Relaxed surfaces of MoIr2Ti3 (P-3m1)

Miller indices refer to the conventional cell with roughly a = 4.4 Å, c = 5.4 Å. A slab's termination, or an adsorbate's site, needn't be the most stable one. Unless it was free, the lattice is the bulk crystal's, which may come from another functional.

A (0001) slab (6 Ir, 3 Mo and 9 Ti atoms), relaxed in r2SCAN with the first 8 atoms held:
18
Lattice="4.3862 0 0 -2.1931 3.7986 0 0 0 29.9451" pbc="T T F"
Ir 0 2.532 11.848
Ti 0 0 12.724
Ir 2.193 1.266 13.6
Ti 0 2.532 14.537
Mo 0 0 15.411
Ti 2.193 1.266 16.284
Ir 0 2.532 17.221
Ti 0 0 18.097
Ti 0 0 7.516
Ir 2.193 1.266 8.344
Ti 0 2.532 9.081
Mo 0 0 10.04
Ti 2.193 1.266 10.915
Ir 2.193 1.266 18.986
Ti 0 2.532 19.907
Mo 0 0 20.766
Ti 2.193 1.266 21.676
Ir 0 2.532 22.316

A (10-12) slab (10 Ir, 5 Mo and 15 Ti atoms), relaxed in r2SCAN:
30
Lattice="4.3862 0 0 0 9.3056 0 0 0 23.5108" pbc="T T F"
Ti 0 1.559 7.315
Ti 0 7.801 7.344
Ti 0 4.628 7.401
Mo 2.193 6.2 7.404
Ir 2.193 0.009 7.536
Ir 2.193 3.098 7.512
Ti 2.193 4.65 9.528
Ti 2.193 7.754 9.529
Ti 2.193 1.55 9.567
Mo 0 3.096 9.586
Ir 0 6.223 9.56
Ir 0 9.301 9.568
Ti 0 1.542 11.748
Ir 2.193 6.192 11.738
Mo 2.193 0.002 11.755
Ir 2.193 3.117 11.773
Ti 0 4.655 11.755
Ti 0 7.767 11.763
Ir 0 0.009 13.943
Mo 0 6.213 13.925
Ti 2.193 7.76 13.944
Ti 2.193 1.556 13.982
Ir 0 3.087 13.951
Ti 2.193 4.66 13.983
Ir 2.193 6.212 15.998
Ir 2.193 9.3 15.975
Mo 2.193 3.11 16.106
Ti 0 4.682 16.11
Ti 0 1.509 16.166
Ti 0 7.75 16.196

A (11-20) slab (10 Ir, 5 Mo and 15 Ti atoms), relaxed in r2SCAN:
30
Lattice="5.3737 0 0 0 7.5972 0 0 0 23.4725" pbc="T T F"
Ti 2.687 0 7.349
Ti 0.88 2.571 7.325
Ti 4.494 5.026 7.325
Mo 0 0 7.37
Ir 3.605 2.542 7.51
Ir 1.769 5.056 7.51
Ir 1.779 1.252 9.539
Ti 4.489 1.26 9.517
Ti 2.687 3.799 9.53
Ti 0.884 6.337 9.517
Ir 3.595 6.346 9.539
Mo 0 3.799 9.571
Mo 0 0 11.736
Ti 2.687 0 11.736
Ti 0.862 2.524 11.736
Ir 3.558 2.529 11.736
Ir 1.816 5.068 11.736
Ti 4.512 5.073 11.736
Ir 1.779 1.252 13.934
Mo 0 3.799 13.902
Ti 2.687 3.799 13.942
Ir 3.595 6.346 13.934
Ti 4.489 1.26 13.956
Ti 0.884 6.337 13.956
Ir 3.605 2.542 15.963
Ir 1.769 5.056 15.963
Mo 0 0 16.103
Ti 2.687 0 16.124
Ti 0.88 2.571 16.147
Ti 4.494 5.026 16.147

A (10-10) slab (8 Ir, 4 Mo and 12 Ti atoms), relaxed in r2SCAN with the first 8 atoms held:
24
Lattice="4.3862 0 0 0 5.3737 0 0 0 28.6282" pbc="T T F"
Ir 0 1.811 12.415
Ti 0 4.5 12.415
Ti 2.193 0.873 13.681
Ir 2.193 3.563 13.681
Mo 0 0 14.947
Ti 0 2.687 14.947
Ir 2.193 1.811 16.213
Ti 2.193 4.5 16.213
Ti 0 2.865 7.447
Mo 0 5.351 7.475
Ir 2.193 1.831 8.61
Ti 2.193 4.494 8.607
Ti 0 0.852 9.838
Ir 0 3.566 9.9
Ti 2.193 2.667 11.131
Mo 2.193 5.366 11.155
Ti 0 0.878 17.509
Ir 0 3.576 17.487
Mo 2.193 0.005 18.728
Ti 2.193 2.67 18.757
Ir 0 1.652 20.03
Ti 0 4.417 20.105
Ir 2.193 3.574 21.009
Ti 2.193 0.799 21.166

A (10-11) slab (20 Ir, 10 Mo and 30 Ti atoms), relaxed in r2SCAN:
60
Lattice="6.9366 0 0 -2.7736 8.3225 0 0 0 30.2093" pbc="T T F"
Mo 0.027 0.126 7.629
Ti 4.768 1.574 8.012
Ti 3.411 5.748 8.022
Ir 1.407 7.367 8.545
Ir 2.74 3.232 8.55
Ti 0.631 4.828 8.842
Ti 2.055 0.663 8.92
Ir -0.048 2.348 9.448
Ir -1.408 6.425 9.438
Ti 4.844 3.914 9.829
Ti 3.478 8.105 9.932
Mo 4.16 1.384 10.48
Mo 2.77 5.537 10.461
Ti 2.083 3.009 10.959
Ti 0.713 7.162 10.967
Ir -0.003 4.625 11.449
Ir 1.395 0.463 11.507
Ti -0.685 2.089 11.995
Ti -2.062 6.239 11.987
Ir 4.187 3.708 12.509
Ir 2.787 7.856 12.548
Ti 3.461 1.152 13.034
Ti 2.069 5.311 13.025
Mo 1.392 2.78 13.558
Mo 0 6.93 13.564
Ti 0.708 0.233 14.091
Ti -0.678 4.401 14.078
Ir 5.539 1.848 14.58
Ir 4.152 6.004 14.579
Ti 3.473 3.472 15.102
Ti 2.082 7.626 15.108
Ir 2.79 0.928 15.629
Ir 1.403 5.094 15.63
Ti 0.684 2.543 16.119
Ti -0.703 6.697 16.132
Mo -1.382 4.168 16.645
Mo 4.163 8.318 16.651
Ti 4.868 1.623 17.175
Ti 3.486 5.787 17.185
Ir 2.768 3.242 17.661
Ir 1.368 7.39 17.7
Ti 2.077 0.687 18.215
Ti 0.681 4.859 18.222
Ir -0.003 2.313 18.702
Ir -1.378 6.473 18.76
Ti 4.842 3.936 19.242
Ti 3.472 8.09 19.25
Mo 4.169 1.392 19.729
Mo 2.785 5.561 19.749
Ti 2.077 2.993 20.278
Ti 0.711 7.184 20.381
Ir 1.44 0.428 20.762
Ir 0.026 4.673 20.772
Ti -0.663 2.113 21.29
Ti -2.013 6.27 21.367
Ir 4.148 3.731 21.664
Ir 2.815 7.866 21.659
Ti 3.56 1.201 22.198
Ti 2.144 5.35 22.187
Mo 1.365 2.649 22.58

A (10-13) slab (28 Ir, 14 Mo and 42 Ti atoms), relaxed in r2SCAN:
84
Lattice="4.3862 0 0 0 25.1985 0 0 0 26.041" pbc="T T F"
Ti 0 1.193 7.572
Ir 0 15.479 7.796
Ir 2.193 2.646 7.859
Ti 0 4.21 7.971
Ti 2.193 16.865 7.957
Mo 2.193 5.718 8.229
Mo 0 18.408 8.223
Ti 0 7.3 8.426
Ti 2.193 19.972 8.411
Ir 2.193 8.747 8.858
Ti 0 10.301 8.901
Ir 0 21.441 8.862
Ti 2.193 22.973 8.896
Ir 2.193 11.805 9.337
Ir 0 24.475 9.315
Ti 0 13.355 9.398
Ti 2.193 0.721 9.532
Mo 2.193 14.893 9.741
Mo 0 2.291 9.863
Ti 0 16.442 10.017
Ti 2.193 3.828 10.078
Ir 2.193 17.988 10.305
Ir 0 5.366 10.358
Ti 0 19.509 10.544
Ti 2.193 6.877 10.58
Ir 0 8.388 10.863
Ir 2.193 21.008 10.86
Ti 2.193 9.928 11.109
Ti 0 22.525 11.141
Mo 0 11.438 11.378
Mo 2.193 24.022 11.433
Ti 2.193 12.972 11.57
Ti 0 0.347 11.707
Ir 0 14.503 11.89
Ir 2.193 1.902 12.001
Ti 2.193 16.028 12.154
Ti 0 3.432 12.27
Ir 0 17.562 12.434
Ir 2.193 4.952 12.5
Ti 0 6.501 12.785
Ti 2.193 19.109 12.757
Mo 2.193 8.02 13.021
Mo 0 20.619 13.021
Ti 0 9.538 13.256
Ti 2.193 22.129 13.284
Ir 2.193 11.088 13.541
Ir 0 23.675 13.607
Ti 0 12.607 13.771
Ti 2.193 0.012 13.887
Ir 2.193 14.138 14.04
Ir 0 1.536 14.151
Ti 0 15.692 14.334
Ti 2.193 3.067 14.471
Mo 2.193 17.216 14.608
Mo 0 4.602 14.663
Ti 2.193 6.111 14.932
Ti 0 18.713 14.9
Ir 0 7.651 15.178
Ir 2.193 20.23 15.181
Ti 2.193 9.162 15.461
Ti 0 21.729 15.497
Ir 0 10.674 15.683
Ir 2.193 23.249 15.736
Ti 2.193 12.212 15.963
Ti 0 24.796 16.024
Mo 0 13.748 16.178
Mo 2.193 1.147 16.3
Ti 2.193 15.319 16.509
Ti 0 2.685 16.643
Ir 2.193 4.234 16.704
Ir 0 16.763 16.726
Ti 0 5.738 17.14
Ti 2.193 18.265 17.145
Ir 2.193 7.292 17.183
Ir 0 19.797 17.179
Ti 0 8.739 17.615
Ti 2.193 21.266 17.63
Mo 2.193 10.321 17.812
Mo 0 22.83 17.818
Ti 0 11.83 18.07
Ti 2.193 24.373 18.084
Ir 0 0.56 18.245
Ir 2.193 13.393 18.182
Ti 0 14.847 18.469

A (01-14) slab (18 Ir, 9 Mo and 27 Ti atoms), relaxed in r2SCAN:
54
Lattice="4.3862 0 0 0 16.1166 0 0 0 24.8745" pbc="T T F"
Ti 2.193 2.617 7.469
Mo 2.193 5.345 7.493
Ti 2.193 7.911 7.458
Ti 2.193 13.404 7.465
Ir 2.193 0.009 7.638
Ir 2.193 10.718 7.624
Ti 0 0.834 8.544
Ir 0 3.51 8.62
Ti 0 6.226 8.648
Mo 0 8.85 8.635
Ti 0 11.599 8.578
Ir 0 14.216 8.618
Ir 2.193 1.839 9.903
Ti 2.193 4.497 9.863
Ir 2.193 7.143 9.936
Ti 2.193 9.825 9.884
Mo 2.193 12.55 9.926
Ti 2.193 15.233 9.906
Ti 0 13.44 11.127
Mo 0 0.022 11.158
Ti 0 2.704 11.158
Ir 0 5.385 11.177
Ti 0 8.056 11.173
Ir 0 10.733 11.174
Ti 2.193 0.92 12.41
Mo 2.193 3.581 12.437
Ir 2.193 8.949 12.42
Ti 2.193 11.64 12.437
Ti 2.193 6.242 12.464
Ir 2.193 14.33 12.454
Ir 0 1.778 13.698
Ti 0 4.458 13.717
Mo 0 7.141 13.716
Ti 0 9.839 13.747
Ir 0 12.546 13.701
Ti 0 15.224 13.701
Ir 2.193 0.02 14.939
Mo 2.193 10.729 14.949
Ti 2.193 2.666 15.012
Ir 2.193 5.323 14.971
Ti 2.193 8.046 14.968
Ti 2.193 13.454 14.991
Ti 0 0.937 16.226
Mo 0 14.429 16.24
Ir 0 3.653 16.255
Ti 0 6.328 16.33
Ir 0 9.063 16.257
Ti 0 11.68 16.297
Ir 2.193 7.153 17.237
Ir 2.193 12.561 17.251
Mo 2.193 1.818 17.382
Ti 2.193 4.545 17.405
Ti 2.193 9.875 17.409
Ti 2.193 15.368 17.416

A (21-32) slab (18 Ir, 9 Mo and 27 Ti atoms), relaxed in r2SCAN:
54
Lattice="6.9366 0 0 -1.3894 10.1933 0 0 0 24.8513" pbc="T T F"
Ti 0.731 0.691 7.417
Ti 2.167 7.396 7.421
Mo 2.751 2.269 7.499
Ti 4.924 4.015 7.51
Ir 0.009 5.68 7.612
Ir 4.21 9.09 7.627
Ti 4.905 6.823 8.521
Ti 3.49 0.036 8.603
Ir 5.62 1.766 8.645
Ti 0.74 3.437 8.588
Ir 2.848 5.179 8.618
Mo 0.079 8.557 8.57
Ir 1.384 1.145 9.91
Ti 3.454 2.814 9.859
Mo 5.529 4.528 9.913
Ti 0.679 6.258 9.884
Ir 2.767 7.906 9.901
Ti 4.858 9.627 9.892
Ti 3.451 5.66 11.14
Ir 5.53 7.37 11.14
Ti 0.71 9.056 11.13
Mo 4.16 0.558 11.165
Ti 6.219 2.266 11.16
Ir 1.381 3.954 11.157
Ti 2.079 1.7 12.426
Ir 4.138 3.405 12.43
Ti -0.687 5.093 12.4
Mo 1.384 6.796 12.426
Ir -1.369 10.188 12.421
Ti 3.455 8.5 12.451
Ti 4.876 1.134 13.691
Mo -0.002 2.842 13.686
Ti 2.058 4.537 13.721
Ir 4.175 6.223 13.711
Ti -0.682 7.933 13.711
Ir 1.387 9.639 13.694
Ir 2.774 2.255 14.941
Mo 4.176 9.065 14.938
Ti 0.704 0.585 14.992
Ti 4.847 3.966 14.959
Ir 0.001 5.687 14.95
Ti 2.089 7.335 14.967
Ir 5.475 1.634 16.207
Ti 0.667 3.364 16.248
Ir -0.08 8.414 16.233
Mo 2.69 5.036 16.281
Ti 4.8 6.77 16.331
Ti 2.029 10.156 16.263
Ir 5.495 4.503 17.224
Ir 2.76 7.913 17.239
Ti 4.781 9.578 17.341
Mo 1.407 1.131 17.352
Ti 3.426 2.708 17.434
Ti 0.602 6.196 17.43

A (11-21) slab (24 Ir, 12 Mo and 36 Ti atoms), relaxed in r2SCAN:
72
Lattice="6.9366 0 0 1.3842 12.7136 0 0 0 26.8832" pbc="T T F"
Ti 3.524 11.3 7.495
Ir 1.43 6.645 7.922
Ir 4.18 0.21 7.962
Ti 6.168 1.876 8.142
Ti 3.422 8.231 8.075
Mo 5.38 9.928 8.297
Mo 1.377 3.625 8.498
Ti 3.456 5.258 8.696
Ti 7.557 11.65 8.708
Ir 1.313 0.531 9.036
Ir 5.4 6.964 9.123
Ti 3.414 2.263 9.314
Ti 7.575 8.594 9.312
Ir 5.496 3.899 9.729
Ir 2.736 10.268 9.702
Ti 0.644 5.573 10.02
Ti 4.844 11.934 10.093
Mo 5.561 0.907 10.414
Mo 2.743 7.261 10.43
Ti 0.708 2.596 10.694
Ti 4.831 8.917 10.705
Ir 6.955 10.575 11.04
Ir 2.781 4.234 11.083
Ti 4.858 5.912 11.404
Ti 2.089 12.268 11.415
Ir 2.779 1.232 11.748
Ir 6.932 7.591 11.752
Ti 4.88 2.88 12.072
Ti 2.088 9.215 12.105
Mo 6.935 4.543 12.437
Mo 4.162 10.892 12.432
Ti 2.058 6.209 12.745
Ti 6.232 12.567 12.757
Ir 6.954 1.502 13.108
Ir 4.173 7.861 13.112
Ti 2.088 3.183 13.446
Ti 6.235 9.529 13.438
Ir 4.15 4.851 13.771
Ir 1.37 11.21 13.775
Ti 2.091 0.145 14.126
Ti 6.265 6.503 14.139
Mo 1.388 8.169 14.446
Mo 4.161 1.82 14.451
Ti 6.235 3.497 14.778
Ti 3.444 9.832 14.811
Ir 1.391 5.121 15.131
Ir 5.544 11.48 15.135
Ti 6.234 0.444 15.468
Ti 3.465 6.8 15.479
Ir 1.368 2.136 15.844
Ir 5.542 8.477 15.8
Ti 3.492 3.795 16.178
Ti 7.615 10.115 16.189
Mo 5.58 5.451 16.453
Mo 2.762 11.805 16.469
Ti 3.479 0.778 16.79
Ti 7.68 7.139 16.863
Ir 5.587 2.444 17.181
Ir 2.827 8.813 17.154
Ti 0.749 4.117 17.571
Ti 4.909 10.449 17.57
Ir 2.923 5.748 17.76
Ir 7.01 12.181 17.847
Ti 0.766 1.062 18.175
Ti 4.867 7.454 18.187
Mo 6.946 9.087 18.386
Mo 2.943 2.783 18.586
Ti 2.155 10.835 18.741
Ti 4.902 4.481 18.808
Ir 4.143 12.502 18.921
Ir 6.893 6.067 18.962
Ti 4.8 1.412 19.388

A (20-21) slab (24 Ir, 12 Mo and 36 Ti atoms), relaxed in r2SCAN:
72
Lattice="8.7725 0 0 2.1931 11.399 0 0 0 25.4575" pbc="T T F"
Mo 4.361 10.282 7.65
Ir 4.38 2.608 7.692
Ir 8.784 2.598 7.698
Ti 6.576 1.211 8.273
Ti 2.2 1.272 8.338
Ti 8.761 5.137 8.257
Ti 4.406 5.161 8.265
Ti 2.168 8.777 8.39
Ti 6.606 8.786 8.391
Mo 2.196 3.821 9.122
Mo 6.58 3.811 9.126
Ir 4.389 7.596 9.22
Ir 6.625 11.31 9.17
Ir 10.918 11.309 9.169
Ir 8.773 7.565 9.272
Ti 8.773 10.093 9.942
Ti 2.189 6.288 9.954
Ti 6.587 6.287 9.957
Ti 8.762 2.538 10.061
Ti 4.397 2.551 10.056
Ti 4.385 10.135 10.054
Ir 6.579 1.254 10.89
Ir 4.395 5.084 10.915
Ir 8.767 5.052 10.926
Mo 2.189 8.862 10.942
Mo 6.583 8.862 10.943
Ir 2.193 1.289 10.955
Ti 4.395 0.005 11.821
Ti 2.192 3.794 11.806
Ti 6.583 3.787 11.815
Ti 4.388 7.616 11.837
Ti 8.772 7.61 11.847
Ti 10.955 11.398 11.824
Mo 4.4 2.543 12.721
Mo 8.759 2.527 12.736
Ir 2.193 6.306 12.687
Ir 6.58 6.31 12.727
Ir 8.772 10.159 12.73
Ir 4.386 10.162 12.77
Ti 6.576 1.283 13.643
Ti 4.396 5.071 13.634
Ti 8.764 5.064 13.636
Ti 2.192 8.853 13.62
Ti 6.58 8.859 13.611
Ti 2.194 1.276 13.651
Ir 4.391 0.018 14.531
Ir 2.193 3.78 14.502
Mo 4.39 7.607 14.515
Mo 8.768 7.606 14.515
Ir 10.957 11.384 14.542
Ir 6.58 3.816 14.568
Ti 4.396 2.532 15.396
Ti 8.762 2.519 15.401
Ti 2.195 6.333 15.404
Ti 6.579 6.376 15.515
Ti 4.39 10.181 15.504
Ti 8.765 10.182 15.501
Ir 2.19 8.873 16.237
Ir 6.579 8.903 16.186
Mo 2.19 1.249 16.336
Mo 6.579 1.259 16.331
Ir 4.434 5.159 16.288
Ir 8.727 5.159 16.288
Ti 2.186 3.798 17.119
Ti 4.411 7.692 17.068
Ti 8.746 7.683 17.067
Ti 6.583 3.859 17.184
Ti 6.591 11.332 17.2
Ti 10.946 11.308 17.192
Ir 4.375 2.472 17.759
Ir 8.779 2.462 17.766
Mo 2.219 6.187 17.808

A (01-12) slab (10 Ir, 5 Mo and 15 Ti atoms), relaxed in r2SCAN:
30
Lattice="4.3862 0 0 0 9.3056 0 0 0 24.9732" pbc="T T F"
Ti 2.193 3.781 7.484
Ir 0 8.154 7.591
Mo 2.193 6.058 8.12
Ti 0 1.395 8.167
Ir 0 4.036 8.815
Ti 2.193 8.698 8.805
Ir 2.193 2.034 9.483
Ti 0 6.645 9.535
Mo 0 0 10.292
Ti 2.193 4.668 10.299
Ti 0 2.595 11.026
Ir 2.193 7.236 11.036
Ti 2.193 0.538 11.716
Ir 0 5.183 11.769
Mo 2.193 3.101 12.487
Ti 0 7.754 12.487
Ir 0 1.019 13.205
Ti 2.193 5.665 13.257
Ti 0 3.607 13.947
Ir 2.193 8.272 13.937
Ti 2.193 1.534 14.674
Mo 0 6.202 14.681
Ti 0 8.863 15.439
Ir 2.193 4.168 15.49
Ir 0 2.166 16.158
Ti 2.193 6.81 16.168
Ti 0 4.808 16.806
Mo 2.193 0.145 16.853
Ir 0 7.354 17.382
Ti 2.193 2.422 17.489

A (11-22) slab (14 Ir, 7 Mo and 21 Ti atoms), relaxed in r2SCAN with the first 14 atoms held:
42
Lattice="6.9366 0 0 0 7.5972 0 0 0 26.0408" pbc="T T F"
Ti 4.84 2.532 11.3
Ir 1.373 6.331 11.302
Ti 2.1 1.266 11.895
Ir 5.566 5.065 11.893
Ti 6.244 0 12.447
Mo 2.776 3.799 12.447
Ir 6.923 2.532 13.001
Ti 3.453 6.331 12.999
Ir 4.179 1.266 13.592
Ti 0.713 5.065 13.594
Mo 1.389 0 14.146
Ti 4.858 3.799 14.146
Ti 2.066 2.532 14.698
Ir 5.536 6.331 14.7
Ti 3.49 3.898 7.455
Mo 6.824 7.239 7.547
Ti 0.622 2.526 7.919
Ir 4.227 6.3 8.1
Ti 4.847 1.228 8.524
Ir 1.443 4.958 8.511
Ti 2.065 7.568 8.94
Mo 5.543 3.715 8.983
Ir 2.748 2.512 9.546
Ti 6.256 6.298 9.646
Ir 0.017 1.25 10.162
Ti 3.47 5.058 10.19
Ti 0.686 3.79 10.725
Mo 4.149 0.023 10.767
Ti 6.248 1.278 15.306
Ir 2.781 5.036 15.265
Mo 6.933 3.805 15.815
Ti 3.488 7.596 15.823
Ti 0.671 6.409 16.428
Ir 4.156 2.573 16.452
Ir 1.431 1.374 16.987
Ti 4.849 5.071 17.089
Ti 2.057 3.903 17.544
Mo 5.54 0.13 17.588
Ir 2.837 6.41 17.855
Ti 6.316 2.541 18.062
Ir 0.012 5.045 18.423
Ti 3.515 1.201 18.554
